Relaxed crystal structures

WP2Se7 (R-3m), relaxed in r2SCAN+rVV10:
{"group": "R-3m", "cell": {"a": 3.372, "c": 68.378}, "sites": [["W", "3a", 0, 0, 0], ["P", "6c", 0, 0, 0.4331], ["Se", "3b", 0, 0, 0.5], ["Se", "6c", 0, 0, 0.1215], ["Se", "6c", 0, 0, 0.2556], ["Se", "6c", 0, 0, 0.3092]]}

WP2Se7 (C2), relaxed in r2SCAN+rVV10:
{"group": "C2", "cell": {"a": 6.584, "b": 11.306, "c": 29.492, "beta": 93.07}, "sites": [["W", "2a", 0, 0, 0], ["W", "2a", 0, 0.499, 0], ["W", "4c", 0.2486, 0.2491, 0.9997], ["P", "4c", 0.0519, 0.4828, 0.4104], ["P", "4c", 0.0697, 0.1873, 0.4071], ["P", "4c", 0.1297, 0.2097, 0.7747], ["P", "4c", 0.1843, 0.5039, 0.7742], ["Se", "4c", 0.0122, 0.8324, 0.0563], ["Se", "4c", 0.0143, 0.3324, 0.0571], ["Se", "4c", 0.0726, 0.3713, 0.2235], ["Se", "4c", 0.1058, 0.9477, 0.1671], ["Se", "4c", 0.1627, 0.7374, 0.1639], ["Se", "4c", 0.1661, 0.9524, 0.2893], ["Se", "4c", 0.1713, 0.3302, 0.5911], ["Se", "4c", 0.1897, 0.7392, 0.2866], ["Se", "4c", 0.2229, 0.4509, 0.3482], ["Se", "4c", 0.2335, 0.7278, 0.5307], ["Se", "4c", 0.2363, 0.0818, 0.943], ["Se", "4c", 0.2359, 0.5829, 0.9432], ["Se", "4c", 0.2374, 0.9419, 0.5294], ["Se", "4c", 0.2451, 0.2372, 0.3467]]}

P2Se5 (P-1), no spin, relaxed in r2SCAN+rVV10:
{"group": "P-1", "cell": {"a": 6.251, "b": 6.692, "c": 10.446, "alpha": 69.54, "beta": 101.55, "gamma": 111.69}, "sites": [["P", "2i", 0.1726, 0.1665, 0.1039], ["P", "2i", 0.6402, 0.3228, 0.3246], ["Se", "2i", 0.5632, 0.2345, 0.1226], ["Se", "2i", 0.1785, 0.4677, 0.1773], ["Se", "2i", -0.0071, 0.2809, 0.3836], ["Se", "2i", 0.1136, 0.8619, 0.2935], ["Se", "2i", 0.7017, 0.7076, 0.2604]]}

WP2Se7 (C2), relaxed in r2SCAN+rVV10:
{"group": "C2", "cell": {"a": 9.276, "b": 9.838, "c": 6.503, "beta": 99.27}, "sites": [["W", "2a", 0, 0, 0], ["Se", "2a", 0, 0.528, 0], ["P", "4c", 0.1795, 0.368, 0.0778], ["Se", "4c", 0.1055, 0.1867, 0.2418], ["Se", "4c", 0.3629, 0.4573, 0.2968], ["Se", "4c", 0.2993, 0.3497, 0.807]]}

P2Se5 (P-1), no spin, relaxed in r2SCAN+rVV10:
{"group": "P-1", "cell": {"a": 6.466, "b": 6.266, "c": 9.453, "alpha": 88.63, "beta": 88.57, "gamma": 94.04}, "sites": [["P", "2i", 0.2599, 0.8947, 0.2638], ["P", "2i", 0.739, 0.9337, 0.3551], ["Se", "2i", 1.0449, 0.151, 0.3202], ["Se", "2i", 0.5389, 0.1089, 0.1906], ["Se", "2i", 0.0955, 0.7372, 0.0797], ["Se", "2i", 0.814, 0.6287, 0.2342], ["Se", "2i", 0.3347, 0.6692, 0.4235]]}

P2Se5 (P-1), no spin, relaxed in r2SCAN+rVV10:
{"group": "P-1", "cell": {"a": 5.106, "b": 8.157, "c": 9.612, "alpha": 80.47, "beta": 83.78, "gamma": 93.08}, "sites": [["P", "2i", 0.5509, 0.7607, 0.2047], ["P", "2i", 0.0548, 1.005, 0.3265], ["Se", "2i", 0.228, 0.9303, 0.1228], ["Se", "2i", 0.6634, 0.8476, 0.405], ["Se", "2i", 0.3262, 0.5324, 0.3436], ["Se", "2i", 0.8416, 0.2359, 0.2413], ["Se", "2i", 0.1904, 0.4267, 0.1406]]}

P2Se3 (P21/c), no spin, relaxed in r2SCAN+rVV10:
{"group": "P2_1/n", "cell": {"a": 11.474, "b": 9.961, "c": 4.422, "beta": 90.58}, "sites": [["P", "4e", 0.2689, 0.2015, 0.9012], ["P", "4e", 0.4884, 0.3206, 0.3931], ["Se", "4e", 0.4059, 0.1272, 0.5706], ["Se", "4e", 0.3477, 0.4003, 0.0688], ["Se", "4e", 0.1239, 0.2936, 0.6037]]}

WP2Se7 (C2), relaxed in r2SCAN+rVV10:
{"group": "C2", "cell": {"a": 6.511, "b": 11.566, "c": 28.602, "beta": 84.2}, "sites": [["W", "2a", 0, -0.0004, 0], ["W", "2a", 0, 0.5, 0], ["W", "4c", 0.2505, 0.2499, -0.0001], ["Se", "4c", 0.9745, 0.334, 0.0583], ["Se", "4c", 0.974, 0.8339, 0.0588], ["Se", "4c", 0.2236, 0.0842, 0.0586], ["Se", "4c", 0.2239, 0.5836, 0.0586], ["Se", "4c", 0.9382, 0.4895, 0.1729], ["Se", "4c", 0.9001, 0.1811, 0.1718], ["P", "4c", 0.1185, 0.3266, 0.1828], ["P", "4c", 0.7889, 0.3364, 0.2809], ["Se", "4c", 0.1341, 0.3244, 0.2614], ["Se", "4c", 0.6995, 0.4962, 0.2432], ["Se", "4c", 0.6675, 0.1856, 0.2431], ["Se", "4c", 0.2699, 0.6834, 0.4505], ["Se", "4c", 0.2468, 0.3769, 0.4491], ["P", "4c", 0.0596, 0.5363, 0.4377], ["P", "4c", 0.3986, 0.5296, 0.3415], ["Se", "4c", 0.0522, 0.5392, 0.3588], ["Se", "4c", 0.514, 0.6794, 0.3811], ["Se", "4c", 0.4853, 0.3689, 0.3788]]}

WP2Se7 (P1), relaxed in r2SCAN+rVV10:
{"group": "P1", "cell": {"a": 6.525, "b": 6.615, "c": 28.37, "alpha": 89.82, "beta": 85.59, "gamma": 119.34}, "sites": [["W", "1a", 0, 0, 0], ["W", "1a", 0.5004, 0.0009, 0], ["W", "1a", -0.0002, 0.5005, 0.0001], ["W", "1a", 0.5008, 0.5005, -0.0001], ["Se", "1a", 0.3081, 0.6551, 0.0587], ["Se", "1a", 0.8075, 0.6547, 0.0592], ["Se", "1a", 0.3074, 0.1553, 0.059], ["Se", "1a", 0.8069, 0.154, 0.059], ["Se", "1a", 0.3601, 0.682, 0.9413], ["Se", "1a", 0.8604, 0.682, 0.9408], ["Se", "1a", 0.3602, 0.1813, 0.941], ["Se", "1a", 0.8612, 0.1826, 0.9409], ["Se", "1a", 0.4256, 0.935, 0.1744], ["Se", "1a", 0.5592, 0.0245, 0.826], ["Se", "1a", 0.0819, 0.3163, 0.1729], ["Se", "1a", 0.2788, 0.4041, 0.8262], ["P", "1a", 0.4444, 0.6062, 0.1839], ["P", "1a", 0.2126, 0.7042, 0.8169], ["P", "1a", 0.127, 0.6013, 0.2827], ["P", "1a", 0.5391, 0.7402, 0.7161], ["Se", "1a", 0.4596, 0.5824, 0.2629], ["Se", "1a", 0.1886, 0.7208, 0.7382], ["Se", "1a", 0.1979, 0.9325, 0.2459], ["Se", "1a", 0.797, 0.0463, 0.7546], ["Se", "1a", 0.8537, 0.3097, 0.2446], ["Se", "1a", 0.5026, 0.4231, 0.7528], ["Se", "1a", -0.088, 0.2398, 0.4599], ["Se", "1a", 0.3579, 0.4889, 0.5523], ["Se", "1a", 0.6457, 0.6299, 0.4516], ["Se", "1a", 0.1453, 0.8834, 0.5405], ["P", "1a", 0.5756, 0.9315, 0.4438], ["P", "1a", 0.4657, 0.212, 0.5568], ["P", "1a", 0.928, 0.9822, 0.3466], ["P", "1a", 0.1087, 0.1138, 0.6556], ["Se", "1a", 0.5788, 0.9725, 0.3645], ["Se", "1a", 0.4736, 0.164, 0.6355], ["Se", "1a", 0.1744, 0.2549, 0.393], ["Se", "1a", 0.1368, 0.4425, 0.6274], ["Se", "1a", 0.8581, 0.6394, 0.3774], ["Se", "1a", 0.8746, 0.8379, 0.6079]]}

WP2Se7 (P-1), relaxed in r2SCAN+rVV10:
{"group": "P-1", "cell": {"a": 6.532, "b": 6.606, "c": 55.976, "alpha": 92.01, "beta": 87.37, "gamma": 119.34}, "sites": [["W", "2i", 0.0643, 0.9252, 0.0589], ["W", "2i", 0.564, 0.9255, 0.0588], ["W", "2i", 0.0642, 0.4251, 0.0589], ["W", "2i", 0.565, 0.4258, 0.0588], ["Se", "2i", 0.3887, 0.5976, 0.0885], ["Se", "2i", 0.8888, 0.5973, 0.0888], ["Se", "2i", 0.3884, 0.0981, 0.0887], ["Se", "2i", 0.8871, 0.0964, 0.0887], ["Se", "2i", 0.4075, 0.5889, 0.029], ["Se", "2i", 0.9081, 0.5892, 0.0291], ["Se", "2i", 0.4073, 0.0893, 0.029], ["Se", "2i", 0.9075, 0.0888, 0.0291], ["Se", "2i", 0.5385, 0.9087, 0.147], ["Se", "2i", 0.1968, 0.2886, 0.1462], ["P", "2i", 0.5615, 0.5828, 0.1517], ["P", "2i", 0.2724, 0.6062, 0.2017], ["Se", "2i", 0.5993, 0.582, 0.1917], ["Se", "2i", 0.3331, 0.9277, 0.1833], ["Se", "2i", -0.0114, 0.3038, 0.1824], ["Se", "2i", 0.1066, 0.2998, 0.2914], ["Se", "2i", 0.8419, 0.6877, 0.2872], ["P", "2i", 0.7664, 0.9853, 0.2832], ["P", "2i", 0.0915, 1.0077, 0.2341], ["Se", "2i", 0.7476, 1.0032, 0.2432], ["Se", "2i", 0.3504, 0.2935, 0.2577], ["Se", "2i", 0.0288, 0.6728, 0.2496], ["Se", "2i", 0.5823, 0.5719, 0.3384], ["Se", "2i", 0.3633, 0.9632, 0.3316], ["P", "2i", 0.692, 0.2947, 0.3394], ["P", "2i", 0.3784, 0.2281, 0.3906], ["Se", "2i", 0.731, 0.2647, 0.3788], ["Se", "2i", 0.4089, 0.5577, 0.3776], ["Se", "2i", 0.1209, 0.9462, 0.3661], ["Se", "2i", 0.8634, 0.174, 0.4801], ["Se", "2i", 0.6382, 0.5646, 0.4746], ["P", "2i", 0.5318, 0.8432, 0.473], ["P", "2i", 0.8402, 0.898, 0.4216], ["Se", "2i", 0.4899, 0.867, 0.4335], ["Se", "2i", 0.1015, 0.1833, 0.4455], ["Se", "2i", 0.8058, 0.5688, 0.4352]]}

WP2Se7 (P1), relaxed in r2SCAN+rVV10:
{"group": "P1", "cell": {"a": 6.531, "b": 5.876, "c": 26.955, "alpha": 84.94, "beta": 85.79, "gamma": 91.31}, "sites": [["W", "1a", 0, 0.3333, 0], ["W", "1a", 0.499, 0.3348, -0.0007], ["W", "1a", 0.2489, 0.8338, -0.0008], ["W", "1a", 0.7502, 0.8348, -0.0005], ["Se", "1a", -0.0179, -0.0242, 0.0615], ["Se", "1a", 0.4809, -0.0218, 0.061], ["Se", "1a", 0.2326, 0.4784, 0.0614], ["Se", "1a", 0.7306, 0.4783, 0.0614], ["Se", "1a", 0.0199, 0.0297, 0.9374], ["Se", "1a", 0.5205, 0.028, 0.9376], ["Se", "1a", 0.2688, 0.5281, 0.9375], ["Se", "1a", 0.7715, 0.5283, 0.9382], ["P", "1a", 0.0072, 0.0287, 0.227], ["P", "1a", 0.5453, 0.9678, 0.1942], ["Se", "1a", 0.2329, 0.7654, 0.2021], ["Se", "1a", 0.7417, 0.7874, 0.2563], ["Se", "1a", 0.1724, 0.172, 0.289], ["Se", "1a", 0.4561, 0.2893, 0.2312], ["Se", "1a", -0.0853, 0.2827, 0.173], ["P", "1a", 0.5208, 0.7526, 0.4152], ["P", "1a", -0.0085, 0.7918, 0.4471], ["Se", "1a", 0.2915, 0.0165, 0.4366], ["Se", "1a", -0.2104, -0.0048, 0.3902], ["Se", "1a", 0.3769, 0.6121, 0.3494], ["Se", "1a", 0.0847, 0.4887, 0.4024], ["Se", "1a", 0.5939, 0.4931, 0.4706], ["P", "1a", 0.9723, 0.9146, 0.5843], ["P", "1a", 0.5017, 0.8749, 0.5524], ["Se", "1a", 0.2015, 0.6504, 0.563], ["Se", "1a", 0.7037, 0.672, 0.6095], ["Se", "1a", 0.1161, 1.0558, 0.6501], ["Se", "1a", 0.4086, 1.1785, 0.597], ["Se", "1a", 0.899, 1.1738, 0.5289], ["P", "1a", 0.4875, 0.6365, 0.7729], ["P", "1a", -0.0495, 0.6947, 0.8056], ["Se", "1a", 0.2607, 0.8991, 0.7979], ["Se", "1a", 0.7531, 0.8787, 0.7442], ["Se", "1a", 0.323, 0.4966, 0.7102], ["Se", "1a", 0.0402, 0.3761, 0.7677], ["Se", "1a", 0.5745, 0.3794, 0.8266]]}

WP2Se7 (P21), relaxed in r2SCAN+rVV10:
{"group": "P2_1", "cell": {"a": 6.608, "b": 5.747, "c": 29.206, "beta": 92.56}, "sites": [["W", "2a", 0.1247, 0, 0.0001], ["W", "2a", 0.3745, 0.5011, 0.9994], ["P", "2a", 0.0426, 0.5304, 0.428], ["P", "2a", 0.0536, 0.0284, 0.209], ["P", "2a", 0.4158, 0.5378, 0.7544], ["P", "2a", 0.4905, 0.0297, 0.6094], ["Se", "2a", 0.0022, 0.7418, 0.3638], ["Se", "2a", 0.0967, 0.236, 0.2737], ["Se", "2a", 0.1085, 0.7592, 0.8425], ["Se", "2a", 0.1133, 0.3318, 0.9427], ["Se", "2a", 0.1379, 0.334, 0.0566], ["Se", "2a", 0.186, 0.2694, 0.7735], ["Se", "2a", 0.208, 0.7522, 0.4806], ["Se", "2a", 0.2466, 0.7548, 0.7016], ["Se", "2a", 0.2761, 0.2652, 0.4095], ["Se", "2a", 0.3442, 0.75, 0.3377], ["Se", "2a", 0.3656, 0.8361, 0.9434], ["Se", "2a", 0.3859, 0.8327, 0.0572], ["Se", "2a", 0.45, 0.2432, 0.5456], ["Se", "2a", 0.4542, 0.7466, 0.8189]]}

WP2Se7 (P-1), relaxed in r2SCAN+rVV10:
{"group": "P-1", "cell": {"a": 7.019, "b": 7.064, "c": 21.117, "alpha": 98.46, "beta": 93, "gamma": 103.83}, "sites": [["W", "2i", 0.117, 0.0719, 0.4558], ["W", "2i", 0.3312, 0.9304, 0.5434], ["P", "2i", 0.0695, 0.452, 0.1684], ["P", "2i", 0.2958, 0.8306, 0.9282], ["P", "2i", 0.3422, 0.7949, 0.0882], ["P", "2i", 0.4042, 0.2167, 0.3368], ["Se", "2i", 0.0438, 0.637, 0.5518], ["Se", "2i", 0.0568, 0.8762, 0.8558], ["Se", "2i", 0.0926, 0.7725, 0.0122], ["Se", "2i", 0.0944, 0.0623, 0.3254], ["Se", "2i", 0.1405, 0.3913, 0.8523], ["Se", "2i", 0.18, 0.212, 0.5749], ["Se", "2i", 0.19, 0.5688, 0.272], ["Se", "2i", 0.3274, 0.8201, 0.426], ["Se", "2i", 0.335, 0.4867, 0.1098], ["Se", "2i", 0.3527, 0.9258, 0.6738], ["Se", "2i", 0.3841, 0.1751, 0.9647], ["Se", "2i", 0.3862, 0.0244, 0.1676], ["Se", "2i", 0.4508, 0.3293, 0.4429], ["Se", "2i", 0.4806, 0.4608, 0.2774]]}
